Relaxed structures from a DFT study of gaseous Au(C2H4); name: (ethylene)gold

They can include metastable forms and fragments. An ion may have rearranged or come apart. Learned potentials proposed many of the starting structures.

The neutral form of Au(C2H4) (1 Au, 2 C and 4 H atoms, doublet), relaxed in ωB97X-D3(BJ):
7
pbc="F F F"
Au -1.246 -1.199 -1.058
C 0.668 -0.293 0.116
C -0.301 0.646 0.196
H 1.411 -0.27 -0.673
H 0.805 -1.03 0.899
H -0.366 1.452 -0.526
H -0.972 0.692 1.046

The cation of Au(C2H4) (1 Au, 2 C and 4 H atoms, charge +1, singlet), relaxed in ωB97X-D3(BJ):
7
pbc="F F F"
Au -1.143 -1.096 -0.966
C 0.636 -0.35 0.078
C -0.357 0.617 0.158
H 1.413 -0.283 -0.678
H 0.804 -1.039 0.9
H -0.372 1.453 -0.535
H -0.981 0.697 1.043

The anion of Au(C2H4) (1 Au, 2 C and 4 H atoms, charge -1, singlet), relaxed in ωB97X-D3(BJ):
7
pbc="F F F"
Au -3.006 -1.274 -0.037
C 0.427 0.388 0.641
C 0.589 0.042 -0.628
H -0.506 0.153 1.146
H 1.203 0.907 1.199
H -0.212 -0.478 -1.148
H 1.505 0.262 -1.173
